Relaxed structures from a DFT study of Cu on W's site in free-standing monolayer 2H-WS2

They can include metastable forms and reference structures, such as a clean host or a free molecule. Learned potentials proposed many of the starting structures, and made any amorphous part.

A slab (CuS72W35, net moment 3 μB), relaxed in HSE06:
108
Lattice="18.9535 0 0 -9.4768 16.4142 0 0 0 19" pbc="T T F"
S 12.647 1.821 7.941
S 14.23 4.55 7.949
S 12.642 7.291 7.949
S 4.721 10.012 7.944
S 7.897 10.02 7.942
S 11.061 10.029 7.949
S 3.123 12.745 7.935
S 6.259 12.706 7.916
S 7.746 15.399 7.866
S 1.556 15.496 7.946
S 4.662 15.468 7.917
S 3.166 1.831 8.002
S 6.325 1.83 7.971
S 9.482 1.825 7.955
S 15.857 1.807 7.96
S 0.028 1.891 8.017
S -1.563 4.604 7.958
S 1.6 4.602 7.968
S 4.75 4.564 7.97
S 7.906 4.559 7.959
S 11.066 4.557 7.951
S -3.158 7.304 7.954
S 0.003 7.313 7.959
S 3.162 7.304 7.958
S 6.323 7.291 7.955
S 9.485 7.291 7.95
S -4.737 10.033 7.954
S -1.585 10.035 7.954
S 1.567 10.028 7.951
S -6.302 12.769 7.96
S -3.16 12.769 7.961
S -0.015 12.763 7.951
S 9.489 12.775 7.951
S -7.9 15.516 8.028
S -4.725 15.505 7.972
S -1.582 15.504 7.96
W 6.28 16.319 9.449
W 6.332 0.002 9.529
W 9.475 0 9.514
W 4.757 2.748 9.538
W 7.912 2.739 9.52
W 11.071 2.732 9.507
W 14.238 2.717 9.497
W -1.539 2.809 9.527
W -3.158 5.481 9.513
W 0.011 5.506 9.528
W 3.176 5.498 9.529
W 6.331 5.476 9.52
W 9.488 5.47 9.511
W 12.649 5.466 9.507
W -4.74 8.208 9.51
W -1.581 8.218 9.516
W 1.581 8.218 9.518
W 4.741 8.207 9.513
W 7.904 8.205 9.507
W 11.063 8.204 9.507
W -6.315 10.941 9.513
W -3.16 10.943 9.516
W -0.008 10.944 9.514
W 3.146 10.934 9.506
W 6.3 10.915 9.498
W 9.472 10.94 9.5
W 7.829 13.633 9.458
W -7.869 13.653 9.528
W -4.729 13.678 9.528
W -1.58 13.679 9.518
W 1.565 13.67 9.506
W 4.7 13.651 9.485
W 3.138 16.409 9.498
Cu 0.278 0.216 9.645
W 1.618 2.822 9.557
W -6.263 16.41 9.555
S 15.844 1.773 11.021
S 6.28 12.737 11.047
S 9.453 12.778 11.04
S 4.706 15.474 11.043
S 7.851 15.458 10.972
S 3.183 1.84 11.1
S 6.341 1.83 11.087
S 9.495 1.825 11.072
S 12.656 1.816 11.06
S 0.022 1.968 11.134
S 14.225 4.539 11.062
S -1.581 4.612 11.087
S 1.602 4.632 11.107
S 4.758 4.578 11.088
S 7.915 4.564 11.076
S 11.071 4.556 11.065
S -3.164 7.304 11.071
S 0 7.325 11.083
S 3.168 7.318 11.082
S 6.329 7.302 11.072
S 9.485 7.295 11.066
S 12.639 7.289 11.067
S -4.74 10.027 11.072
S -1.584 10.036 11.076
S 1.574 10.038 11.074
S 4.729 10.026 11.068
S 7.895 10.029 11.061
S 11.05 10.03 11.064
S -6.302 12.75 11.087
S -3.152 12.761 11.081
S -0.004 12.764 11.074
S 3.141 12.755 11.063
S -7.833 15.471 11.119
S -4.698 15.493 11.103
S -1.567 15.501 11.081
S 1.573 15.496 11.066

A slab (CuS72W35, net moment 1 μB), relaxed in HSE06:
108
Lattice="18.9535 0 0 -9.4768 16.4142 0 0 0 19" pbc="T T F"
S -0.001 1.955 7.845
S 3.17 1.804 7.947
S 12.624 1.821 7.949
S 15.78 1.809 7.935
S -1.595 4.611 7.914
S 1.596 4.606 7.918
S 4.747 4.566 7.945
S 14.205 4.569 7.94
S -3.164 7.31 7.947
S 0.001 7.319 7.938
S 3.165 7.308 7.949
S 6.325 1.821 7.954
S 9.475 1.825 7.953
S 7.9 4.564 7.955
S 11.051 4.565 7.953
S 6.324 7.303 7.962
S 9.476 7.306 7.968
S 12.628 7.305 7.96
S -4.736 10.029 7.969
S -1.578 10.035 7.956
S 1.579 10.035 7.957
S 4.736 10.028 7.97
S 7.907 10.046 7.985
S 11.047 10.046 7.985
S -6.287 12.746 7.984
S 6.29 12.747 7.982
S -3.146 12.758 7.968
S 0 12.763 7.96
S 3.147 12.758 7.967
S 9.479 12.82 8.049
S -4.707 15.479 7.968
S -1.571 15.497 7.957
S 1.569 15.497 7.956
S 4.703 15.479 7.961
S -7.868 15.483 8.063
S 7.873 15.489 8.066
W -1.573 2.767 9.433
W 1.57 2.764 9.442
W 9.477 0.001 9.515
W 15.715 0 9.53
W 4.74 2.741 9.503
W 7.899 2.738 9.512
W 11.053 2.738 9.51
W 14.211 2.742 9.495
W -3.166 5.484 9.496
W 0 5.49 9.48
W 3.165 5.483 9.5
W 6.32 5.474 9.513
W 9.476 5.474 9.517
W 12.633 5.475 9.51
W -4.737 8.203 9.519
W -1.578 8.21 9.509
W 1.579 8.21 9.509
W 4.737 8.203 9.52
W 7.897 8.211 9.53
W 11.056 8.211 9.53
W -6.306 10.927 9.541
W -3.148 10.935 9.526
W 0.001 10.94 9.519
W 3.149 10.936 9.525
W 6.307 10.928 9.541
W -4.709 13.66 9.541
W -1.569 13.675 9.522
W 1.57 13.676 9.521
W 4.711 13.662 9.538
W -6.241 16.411 9.544
W -3.139 16.411 9.52
W 3.139 16.411 9.516
W 9.477 10.952 9.558
W -7.796 13.658 9.587
W 7.799 13.66 9.584
Cu 9.484 16.015 9.692
S -0.004 1.773 10.934
S 3.138 1.846 11.046
S 15.814 1.846 11.034
S -1.574 4.558 11.031
S 1.572 4.56 11.034
S 6.318 1.832 11.069
S 9.477 1.829 11.071
S 12.636 1.833 11.065
S 4.735 4.562 11.064
S 7.897 4.56 11.072
S 11.057 4.56 11.07
S 14.217 4.561 11.059
S -3.153 7.289 11.069
S 0 7.29 11.061
S 3.153 7.29 11.071
S 6.315 7.289 11.08
S 9.477 7.29 11.083
S 12.639 7.288 11.078
S -4.72 10.011 11.088
S -1.571 10.02 11.079
S 1.572 10.021 11.079
S 4.721 10.013 11.088
S 7.894 10.024 11.101
S 11.06 10.023 11.102
S -6.248 12.717 11.126
S 6.25 12.721 11.123
S -3.129 12.753 11.092
S 0.001 12.761 11.082
S 3.131 12.755 11.09
S 9.477 12.79 11.112
S 7.77 15.439 11.146
S -4.681 15.493 11.103
S -1.565 15.503 11.08
S 1.567 15.504 11.078
S 4.687 15.496 11.097
S -7.759 15.431 11.155

A slab (CuS72W35, net moment 5 μB), relaxed in HSE06:
108
Lattice="18.9535 0 0 -9.4768 16.4142 0 0 0 19" pbc="T T F"
S 6.323 1.824 7.94
S 9.477 1.824 7.94
S 12.632 1.824 7.942
S -1.581 4.59 7.93
S 1.58 4.59 7.928
S 4.741 4.563 7.94
S 7.899 4.56 7.941
S 11.056 4.56 7.942
S 14.213 4.563 7.942
S -3.16 7.301 7.94
S 0 7.308 7.94
S 3.16 7.302 7.939
S 6.319 7.295 7.939
S 9.477 7.294 7.941
S 12.635 7.295 7.941
S -4.733 10.026 7.94
S -1.577 10.032 7.939
S 1.578 10.032 7.939
S 4.734 10.027 7.94
S 7.895 10.027 7.941
S 11.058 10.027 7.941
S -6.292 12.75 7.929
S -3.148 12.76 7.94
S 0 12.764 7.939
S 3.148 12.761 7.941
S 6.292 12.751 7.93
S -4.711 15.487 7.929
S -1.573 15.5 7.94
S 1.574 15.5 7.941
S 4.711 15.488 7.931
S 3.158 1.823 7.951
S 15.795 1.823 7.953
S -0.001 1.853 7.973
S 9.477 12.767 7.952
S -7.872 15.487 7.972
S 7.872 15.488 7.974
Cu 0.003 0 9.5
W 9.477 0 9.5
W 4.744 2.739 9.498
W 7.9 2.736 9.499
W 11.054 2.736 9.5
W 14.209 2.739 9.501
W -1.598 2.795 9.5
W 1.598 2.795 9.499
W -3.161 5.482 9.5
W 0 5.488 9.499
W 3.161 5.482 9.498
W 6.319 5.473 9.498
W 9.477 5.471 9.499
W 12.635 5.473 9.5
W -4.739 8.207 9.5
W -1.58 8.213 9.499
W 1.581 8.213 9.499
W 4.739 8.207 9.499
W 7.896 8.205 9.499
W 11.057 8.205 9.499
W -6.31 10.936 9.499
W -3.154 10.939 9.499
W 0 10.943 9.499
W 3.154 10.939 9.5
W 6.31 10.936 9.5
W 9.477 10.936 9.5
W -7.855 13.633 9.5
W 7.855 13.633 9.501
W -4.724 13.67 9.499
W -1.573 13.676 9.499
W 1.574 13.676 9.5
W 4.724 13.67 9.501
W -6.257 16.401 9.499
W -3.149 16.41 9.499
W 3.149 16.411 9.501
W 6.257 16.401 9.501
S 3.159 1.824 11.046
S 15.796 1.824 11.049
S 0 1.853 11.027
S 9.477 12.767 11.048
S -7.871 15.487 11.027
S 7.873 15.488 11.028
S 6.322 1.824 11.057
S 9.476 1.824 11.059
S 12.631 1.824 11.059
S -1.58 4.591 11.07
S 1.581 4.59 11.069
S 4.741 4.563 11.056
S 7.898 4.56 11.057
S 11.055 4.56 11.058
S 14.213 4.563 11.059
S -3.16 7.302 11.059
S 0 7.308 11.058
S 3.161 7.301 11.058
S 6.318 7.294 11.058
S 9.477 7.294 11.057
S 12.635 7.295 11.059
S -4.733 10.026 11.059
S -1.577 10.032 11.06
S 1.578 10.032 11.06
S 4.734 10.026 11.059
S 7.896 10.026 11.058
S 11.058 10.027 11.058
S 6.292 12.75 11.07
S -6.291 12.75 11.07
S -3.148 12.76 11.058
S 0 12.764 11.06
S 3.148 12.76 11.059
S -4.711 15.488 11.069
S -1.573 15.5 11.059
S 1.573 15.5 11.06
S 4.711 15.488 11.072

A slab (CuS72W35, net moment 1 μB), relaxed in HSE06:
108
Lattice="18.9535 0 0 -9.4768 16.4142 0 0 0 19" pbc="T T F"
S 12.65 1.821 7.941
S 14.231 4.547 7.949
S 9.485 7.288 7.949
S 12.643 7.289 7.948
S 1.568 10.029 7.95
S 4.723 10.012 7.942
S 7.898 10.017 7.941
S 11.064 10.024 7.946
S 3.123 12.744 7.934
S 6.263 12.709 7.917
S -0.015 12.763 7.949
S 9.484 12.766 7.943
S 7.738 15.399 7.86
S 1.555 15.496 7.945
S 4.659 15.466 7.914
S 3.162 1.831 8.001
S 6.323 1.828 7.969
S 9.482 1.824 7.953
S 15.868 1.8 7.969
S 0.017 1.903 8.019
S -1.565 4.615 7.955
S 1.599 4.602 7.969
S 4.749 4.562 7.969
S 7.906 4.557 7.957
S 11.067 4.555 7.95
S -3.158 7.306 7.953
S 0.004 7.317 7.957
S 3.164 7.304 7.956
S 6.323 7.289 7.953
S -4.736 10.032 7.951
S -1.584 10.036 7.952
S -6.3 12.764 7.955
S -3.16 12.769 7.959
S -7.924 15.518 8.045
S -4.73 15.505 7.971
S -1.585 15.503 7.958
W 6.329 0.002 9.526
W 9.473 0 9.512
W 4.755 2.744 9.536
W 7.911 2.737 9.518
W 11.072 2.73 9.506
W 14.241 2.716 9.499
W -1.531 2.829 9.53
W -3.158 5.484 9.513
W 0.009 5.512 9.528
W 3.177 5.499 9.527
W 6.331 5.474 9.519
W 9.489 5.468 9.51
W 12.65 5.464 9.506
W -4.739 8.209 9.509
W -1.58 8.221 9.515
W 1.583 8.219 9.517
W 4.742 8.207 9.512
W 7.904 8.202 9.506
W 11.063 8.201 9.506
W -6.314 10.937 9.511
W -3.16 10.943 9.514
W -0.007 10.945 9.512
W 3.147 10.934 9.504
W 6.301 10.916 9.496
W 9.477 10.935 9.497
W -7.87 13.647 9.523
W 7.841 13.624 9.455
W -4.729 13.676 9.525
W -1.581 13.678 9.516
W 1.564 13.67 9.504
W 4.699 13.652 9.484
W 6.274 16.303 9.455
W 3.137 16.408 9.497
Cu 0.274 0.238 9.633
W 1.622 2.822 9.559
W -6.273 16.408 9.555
S 15.853 1.768 11.018
S 6.285 12.74 11.043
S 9.449 12.772 11.038
S 4.698 15.47 11.046
S 7.833 15.458 10.986
S 3.182 1.839 11.102
S 6.34 1.828 11.086
S 9.494 1.824 11.071
S 12.658 1.815 11.059
S 0.015 1.987 11.14
S 14.226 4.537 11.062
S -1.581 4.625 11.092
S 1.603 4.634 11.106
S 4.758 4.576 11.086
S 7.915 4.562 11.074
S 11.071 4.554 11.064
S -3.164 7.307 11.071
S 0.002 7.329 11.083
S 3.169 7.319 11.081
S 6.33 7.3 11.071
S 9.486 7.293 11.065
S 12.64 7.288 11.066
S -4.739 10.027 11.071
S -1.583 10.038 11.075
S 1.575 10.039 11.073
S 4.732 10.026 11.067
S 7.898 10.027 11.058
S 11.053 10.026 11.063
S -6.303 12.747 11.085
S -3.152 12.761 11.079
S -0.004 12.765 11.072
S 3.141 12.754 11.062
S -7.849 15.471 11.107
S -4.703 15.492 11.099
S -1.57 15.501 11.078
S 1.571 15.496 11.064

A slab (CuS72W35, charge -1), relaxed in r2SCAN+rVV10:
108
Lattice="19.0199 0 0 -9.5099 16.4717 0 0 0 19" pbc="T T F"
S 3.199 1.847 7.742
S 6.369 1.832 7.793
S 9.531 1.831 7.827
S -0.007 1.942 7.771
S -1.602 4.62 7.82
S 1.595 4.625 7.786
S 4.771 4.599 7.794
S 7.943 4.586 7.817
S 11.109 4.575 7.842
S -3.176 7.326 7.842
S -0.005 7.341 7.821
S 3.171 7.339 7.814
S 6.351 7.338 7.827
S 9.517 7.332 7.841
S 12.681 7.321 7.848
S -4.753 10.058 7.841
S -1.587 10.065 7.833
S 1.58 10.069 7.835
S 4.747 10.068 7.846
S -6.31 12.774 7.818
S -3.154 12.796 7.82
S 0.001 12.804 7.834
S -7.83 15.494 7.769
S -4.707 15.54 7.784
S -1.568 15.548 7.813
S 1.583 15.548 7.846
S 12.703 1.823 7.86
S 15.886 1.758 7.912
S 14.273 4.555 7.855
S 7.93 10.088 7.859
S 11.082 10.082 7.854
S 3.156 12.803 7.859
S 6.311 12.804 7.909
S 9.465 12.877 7.909
S 4.734 15.535 7.909
S 7.881 15.532 8.027
W 3.203 0.025 9.297
W 1.625 2.761 9.299
W 4.768 2.752 9.336
W 6.357 -0.001 9.362
W 9.503 -0.001 9.392
W 7.934 2.75 9.373
W 11.103 2.744 9.405
W 14.284 2.734 9.43
W -1.519 2.794 9.365
W -3.173 5.502 9.408
W 0.002 5.511 9.372
W 3.177 5.505 9.363
W 6.349 5.496 9.373
W 9.516 5.494 9.395
W 12.687 5.488 9.41
W -4.753 8.237 9.408
W -1.584 8.241 9.399
W 1.583 8.237 9.389
W 4.75 8.23 9.392
W 7.928 8.243 9.405
W 11.097 8.243 9.409
W -6.331 10.973 9.407
W -3.165 10.979 9.398
W -0.007 10.977 9.4
W 3.152 10.969 9.413
W 6.319 10.953 9.43
W 9.51 11.002 9.429
W -4.736 13.717 9.37
W -1.585 13.724 9.388
W 1.566 13.717 9.413
W -7.852 13.759 9.362
W 3.136 16.467 9.431
W 4.703 13.696 9.46
W 7.836 13.71 9.528
W 6.282 16.4 9.528
Cu 9.167 16.276 9.885
S 0.023 1.827 10.872
S 3.179 1.835 10.875
S 6.336 1.836 10.918
S 1.6 4.563 10.907
S 4.759 4.568 10.918
S 7.923 4.574 10.942
S 3.167 7.308 10.948
S -7.917 15.58 10.869
S -4.757 15.575 10.906
S -1.598 15.56 10.947
S 9.501 1.834 10.952
S 12.677 1.837 10.984
S 15.901 1.838 10.985
S -1.567 4.602 10.953
S 11.094 4.577 10.964
S 14.273 4.576 10.978
S -3.165 7.329 10.969
S 0.006 7.32 10.953
S 6.339 7.31 10.952
S 9.511 7.319 10.964
S 12.681 7.321 10.971
S 4.729 10.031 10.976
S -4.746 10.067 10.969
S -1.587 10.065 10.965
S 1.568 10.05 10.966
S 7.93 10.06 10.983
S 11.1 10.072 10.977
S 6.255 12.726 11.03
S -6.309 12.814 10.95
S -3.168 12.817 10.952
S -0.022 12.805 10.965
S 3.115 12.779 10.998
S 9.543 12.85 10.984
S 4.638 15.525 11.031
S 1.542 15.551 10.976
S 7.614 15.377 11.258

A slab (CuS72W35, charge -1, net moment 4 μB), relaxed in r2SCAN+rVV10:
108
Lattice="19.0199 0 0 -9.5099 16.4717 0 0 0 19" pbc="T T F"
S -7.781 15.475 7.823
S 6.343 1.833 7.944
S -4.74 10.047 7.948
S 11.093 10.061 7.944
S -6.29 12.764 7.906
S -3.138 12.792 7.936
S 9.486 12.832 7.95
S -4.689 15.536 7.906
S -1.561 15.552 7.949
S 3.14 1.839 7.95
S 9.517 1.831 7.965
S 12.687 1.831 7.992
S 15.861 1.824 8.037
S -1.589 4.584 7.995
S 1.57 4.604 7.967
S 4.747 4.58 7.953
S 7.925 4.577 7.956
S 11.099 4.573 7.971
S 14.267 4.568 7.992
S -3.168 7.316 7.973
S -0.003 7.326 7.975
S 3.165 7.327 7.961
S 6.336 7.322 7.955
S 9.508 7.319 7.956
S 12.682 7.313 7.964
S -1.575 10.058 7.959
S 1.585 10.066 7.964
S 4.746 10.066 7.962
S 7.916 10.069 7.953
S 0.012 12.806 7.96
S 3.164 12.811 7.975
S 6.307 12.809 7.968
S 1.59 15.556 7.974
S 4.745 15.555 7.996
S 0 1.816 8.077
S 7.934 15.563 8.076
W -7.868 13.709 9.435
W -6.296 16.43 9.435
W 9.51 -0.002 9.526
W 4.75 2.74 9.504
W 7.922 2.744 9.516
W 11.09 2.746 9.538
W 3.168 5.502 9.526
W 6.336 5.491 9.516
W 9.506 5.492 9.522
W 12.676 5.494 9.538
W -4.754 8.236 9.526
W -1.586 8.243 9.534
W 1.585 8.242 9.531
W 4.753 8.236 9.521
W 7.922 8.238 9.516
W 11.093 8.238 9.516
W -6.325 10.968 9.5
W -3.161 10.975 9.512
W 0.002 10.98 9.526
W 3.164 10.977 9.531
W 6.328 10.975 9.526
W 9.511 10.987 9.504
W -4.728 13.711 9.479
W -1.575 13.72 9.513
W 1.579 13.723 9.535
W -3.152 16.464 9.501
W 14.258 2.749 9.568
W -1.6 2.803 9.597
W 1.593 2.812 9.551
W -3.175 5.505 9.552
W -0.003 5.511 9.551
W 4.735 13.717 9.551
W 7.871 13.686 9.551
W 3.155 16.468 9.552
W 6.282 16.455 9.597
Cu 18.685 0.192 9.736
S -7.949 15.57 10.929
S 3.166 1.785 11.042
S -6.322 12.812 11.041
S 9.546 12.837 11.043
S -4.747 15.54 11.041
S 6.332 1.823 11.068
S 9.496 1.831 11.089
S 12.66 1.832 11.115
S 15.835 1.838 11.142
S -1.594 4.632 11.137
S 1.598 4.62 11.118
S 4.755 4.566 11.076
S 7.918 4.575 11.079
S 11.083 4.582 11.095
S 14.253 4.591 11.115
S -3.176 7.341 11.102
S 0.001 7.344 11.103
S 3.175 7.328 11.089
S 6.341 7.319 11.079
S 9.506 7.326 11.079
S 12.672 7.332 11.089
S -4.752 10.071 11.077
S -1.586 10.074 11.089
S 1.582 10.067 11.094
S 4.751 10.056 11.089
S 7.933 10.07 11.076
S 11.097 10.076 11.068
S -3.167 12.809 11.067
S -0.008 12.807 11.09
S 3.15 12.797 11.103
S 6.308 12.777 11.117
S 4.701 15.536 11.138
S -1.588 15.55 11.078
S 1.565 15.551 11.102
S 0.009 1.944 11.177
S 7.83 15.492 11.176

A slab (CuS72W35, charge -1, net moment 2 μB), relaxed in r2SCAN+rVV10:
108
Lattice="19.0199 0 0 -9.5099 16.4717 0 0 0 19" pbc="T T F"
S -7.778 15.474 7.815
S 3.134 1.842 7.946
S 6.342 1.833 7.935
S 4.746 4.577 7.947
S 7.924 4.576 7.948
S 6.335 7.32 7.945
S 9.507 7.316 7.945
S -4.739 10.047 7.936
S -1.574 10.059 7.949
S 7.915 10.064 7.94
S 11.096 10.056 7.928
S -6.287 12.76 7.891
S -3.135 12.792 7.922
S 0.012 12.806 7.949
S 9.485 12.821 7.923
S -4.685 15.536 7.894
S -1.561 15.552 7.939
S 9.516 1.832 7.956
S 12.687 1.832 7.984
S 15.863 1.826 8.036
S -1.593 4.592 7.991
S 1.568 4.604 7.967
S 11.098 4.572 7.963
S 14.266 4.569 7.985
S -3.169 7.319 7.965
S -0.004 7.328 7.966
S 3.165 7.327 7.953
S 12.682 7.312 7.955
S 1.585 10.066 7.954
S 4.746 10.065 7.95
S 3.163 12.811 7.964
S 6.306 12.808 7.957
S 1.589 15.556 7.964
S 4.741 15.557 7.985
S -0.008 1.84 8.072
S 7.934 15.568 8.081
W -7.876 13.71 9.411
W -6.301 16.422 9.426
W 4.75 2.737 9.497
W 7.92 2.744 9.508
W 11.088 2.746 9.53
W -3.179 5.511 9.546
W -0.005 5.518 9.546
W 3.169 5.503 9.519
W 6.335 5.49 9.508
W 9.505 5.491 9.514
W 12.674 5.495 9.53
W -4.756 8.239 9.516
W -1.586 8.245 9.526
W 1.585 8.244 9.522
W 4.754 8.236 9.512
W 7.921 8.236 9.505
W 11.092 8.237 9.504
W -6.326 10.966 9.486
W -3.161 10.977 9.501
W 0.002 10.981 9.516
W 3.165 10.977 9.52
W 6.33 10.974 9.513
W 9.513 10.984 9.486
W -4.725 13.709 9.465
W -1.576 13.72 9.502
W 1.579 13.723 9.524
W 4.733 13.718 9.54
W 7.884 13.681 9.53
W -3.15 16.465 9.49
W -0.001 16.469 9.517
W 3.152 16.468 9.543
W 14.256 2.75 9.563
W -1.6 2.818 9.597
W 1.593 2.81 9.55
W 6.276 16.448 9.591
Cu 18.635 0.242 9.722
S -7.956 15.574 10.895
S 3.162 1.784 11.038
S -6.328 12.815 11.021
S 9.546 12.834 11.024
S -4.745 15.537 11.03
S 6.332 1.821 11.061
S 9.494 1.83 11.081
S 12.658 1.832 11.108
S 15.834 1.839 11.136
S -1.599 4.646 11.134
S 1.598 4.624 11.11
S 4.755 4.563 11.069
S 7.917 4.574 11.071
S 11.081 4.582 11.087
S 14.25 4.593 11.109
S -3.179 7.347 11.094
S 3.176 7.33 11.081
S 6.341 7.32 11.07
S 9.506 7.327 11.069
S 12.67 7.334 11.079
S 0.001 7.35 11.097
S -4.754 10.075 11.066
S -1.587 10.077 11.08
S 1.583 10.069 11.085
S 4.753 10.058 11.078
S 7.935 10.07 11.062
S 11.096 10.076 11.054
S -3.168 12.809 11.056
S -0.008 12.808 11.08
S 3.151 12.797 11.093
S 6.315 12.78 11.099
S -1.589 15.549 11.068
S 4.695 15.533 11.13
S 1.563 15.55 11.093
S 0.002 1.979 11.185
S 7.821 15.491 11.17

A slab (CuS72W35, charge -1), relaxed in r2SCAN+rVV10:
108
Lattice="19.0199 0 0 -9.5099 16.4717 0 0 0 19" pbc="T T F"
S 9.506 12.777 7.743
S 9.507 1.829 7.847
S 7.915 4.563 7.841
S 11.099 4.562 7.841
S -3.167 7.326 7.845
S 3.161 7.326 7.845
S 6.327 7.302 7.827
S 9.507 7.299 7.817
S 12.686 7.301 7.827
S 7.909 10.039 7.794
S 11.104 10.039 7.793
S -4.743 10.054 7.813
S -1.582 10.068 7.834
S 1.576 10.068 7.834
S 4.737 10.055 7.814
S -6.305 12.777 7.784
S -3.152 12.804 7.819
S -0.003 12.812 7.833
S 3.146 12.804 7.82
S 6.299 12.777 7.786
S -7.828 15.505 7.77
S -4.711 15.549 7.818
S 4.704 15.548 7.819
S 7.821 15.505 7.771
S -1.581 15.558 7.841
S 1.574 15.558 7.842
S 3.088 1.835 7.909
S 6.316 1.832 7.854
S 12.698 1.832 7.855
S 15.926 1.834 7.911
S -1.58 4.603 7.908
S 1.573 4.603 7.908
S 4.735 4.559 7.859
S 14.279 4.558 7.86
S -0.003 7.335 7.858
S -0.004 1.88 8.027
W 9.507 10.966 9.336
W 7.928 13.684 9.299
W 11.086 13.684 9.298
W 4.734 2.734 9.429
W 7.917 2.739 9.409
W 11.097 2.739 9.409
W 14.28 2.734 9.43
W -3.187 5.521 9.43
W 3.18 5.521 9.429
W 6.332 5.484 9.404
W 9.507 5.483 9.394
W 12.681 5.483 9.405
W 4.754 8.242 9.392
W 7.921 8.225 9.373
W 11.092 8.225 9.373
W 14.259 8.242 9.392
W -1.59 8.256 9.412
W 1.583 8.256 9.412
W -3.171 10.981 9.388
W -0.003 10.988 9.399
W 3.165 10.981 9.388
W 6.327 10.966 9.363
W 12.686 10.966 9.362
W -4.741 13.714 9.37
W -1.584 13.722 9.398
W 1.578 13.722 9.398
W 4.734 13.714 9.371
W -6.335 16.391 9.362
W 6.327 16.39 9.364
W -3.162 16.467 9.407
W -0.003 16.469 9.408
W 3.155 16.467 9.408
W -1.555 2.83 9.528
W 1.551 2.829 9.527
W -0.003 5.549 9.459
Cu -0.002 0.393 9.886
S 9.507 7.322 10.942
S -4.768 10.075 10.946
S 4.761 10.074 10.947
S 7.929 10.065 10.918
S 11.085 10.065 10.918
S -6.36 12.803 10.906
S 6.354 12.804 10.907
S 9.507 12.801 10.875
S -7.943 15.536 10.87
S 7.935 15.537 10.873
S 3.15 1.782 10.984
S 6.334 1.822 10.977
S 9.507 1.828 10.971
S 12.68 1.822 10.978
S 15.865 1.782 10.985
S 4.759 4.573 10.983
S 7.924 4.575 10.963
S 11.09 4.575 10.964
S 14.255 4.573 10.983
S -1.62 4.692 11.03
S 1.613 4.691 11.03
S 6.345 7.326 10.951
S 12.669 7.326 10.951
S -3.19 7.36 10.976
S -0.003 7.384 10.997
S 3.183 7.36 10.975
S -1.594 10.087 10.965
S 1.587 10.087 10.965
S -3.177 12.806 10.951
S -0.004 12.813 10.965
S 3.171 12.806 10.953
S -4.745 15.527 10.95
S -1.584 15.547 10.968
S 1.577 15.547 10.969
S 4.737 15.527 10.952
S -0.003 2.188 11.257

A slab (CuS72W35, charge -1, net moment 4 μB), relaxed in HSE06:
108
Lattice="18.9535 0 0 -9.4768 16.4142 0 0 0 19" pbc="T T F"
S 6.319 1.824 7.948
S -4.726 10.019 7.949
S 11.056 10.03 7.949
S -6.274 12.73 7.929
S -3.134 12.752 7.943
S -7.782 15.435 7.888
S -4.684 15.482 7.929
S -1.563 15.497 7.949
S 3.137 1.818 7.962
S 9.478 1.825 7.957
S 12.636 1.825 7.969
S 15.801 1.82 7.999
S -0.002 1.85 8.015
S -1.585 4.586 7.965
S 1.573 4.594 7.951
S 4.734 4.561 7.952
S 7.896 4.561 7.954
S 11.056 4.56 7.96
S 14.214 4.559 7.969
S -3.159 7.299 7.959
S -0.002 7.307 7.959
S 3.158 7.303 7.954
S 6.316 7.296 7.952
S 9.475 7.296 7.954
S 12.635 7.294 7.957
S -1.572 10.028 7.953
S 1.579 10.031 7.954
S 4.731 10.028 7.954
S 7.894 10.034 7.953
S 0.006 12.762 7.953
S 3.148 12.762 7.96
S 6.285 12.755 7.952
S 9.47 12.789 7.962
S 1.576 15.5 7.959
S 4.713 15.494 7.965
S 7.873 15.49 8.015
W 9.477 -0.001 9.515
W 4.735 2.732 9.505
W 7.895 2.735 9.51
W 11.051 2.737 9.519
W 14.208 2.74 9.533
W -1.594 2.803 9.547
W 1.587 2.804 9.527
W -3.164 5.488 9.526
W -0.002 5.495 9.525
W 3.158 5.485 9.514
W 6.315 5.472 9.509
W 9.473 5.473 9.512
W 12.632 5.475 9.519
W -4.737 8.207 9.515
W -1.58 8.215 9.518
W 1.58 8.215 9.516
W 4.737 8.208 9.511
W 7.895 8.209 9.51
W 11.055 8.209 9.51
W -6.302 10.928 9.504
W -3.148 10.937 9.509
W 0.002 10.941 9.514
W 3.153 10.938 9.516
W 6.306 10.936 9.514
W 9.479 10.947 9.505
W 7.842 13.638 9.527
W -7.837 13.659 9.474
W -4.71 13.662 9.495
W -1.569 13.672 9.509
W 1.573 13.675 9.518
W 4.717 13.669 9.526
W -6.271 16.372 9.474
W -3.138 16.407 9.504
W 3.142 16.41 9.526
W 6.252 16.393 9.548
Cu 18.642 0.179 9.618
S 3.149 1.793 11.041
S 9.499 12.791 11.042
S -7.862 15.482 11.003
S 6.314 1.82 11.063
S 9.469 1.825 11.072
S 12.623 1.826 11.084
S 15.788 1.828 11.089
S 0.002 1.915 11.111
S -1.588 4.61 11.1
S 1.586 4.602 11.092
S 4.737 4.555 11.066
S 7.892 4.56 11.067
S 11.049 4.564 11.074
S 14.207 4.57 11.083
S -3.162 7.31 11.079
S 0.001 7.315 11.08
S 3.162 7.303 11.073
S 6.318 7.295 11.068
S 9.474 7.299 11.067
S 12.631 7.301 11.073
S -4.731 10.029 11.07
S -1.576 10.035 11.075
S 1.578 10.032 11.076
S 4.733 10.024 11.073
S 7.901 10.034 11.066
S 11.057 10.036 11.064
S 6.284 12.74 11.093
S -6.289 12.752 11.055
S -3.146 12.759 11.066
S -0.002 12.762 11.075
S 3.142 12.756 11.08
S -4.711 15.485 11.055
S -1.574 15.497 11.07
S 1.565 15.498 11.079
S 4.691 15.484 11.101
S 7.819 15.455 11.112
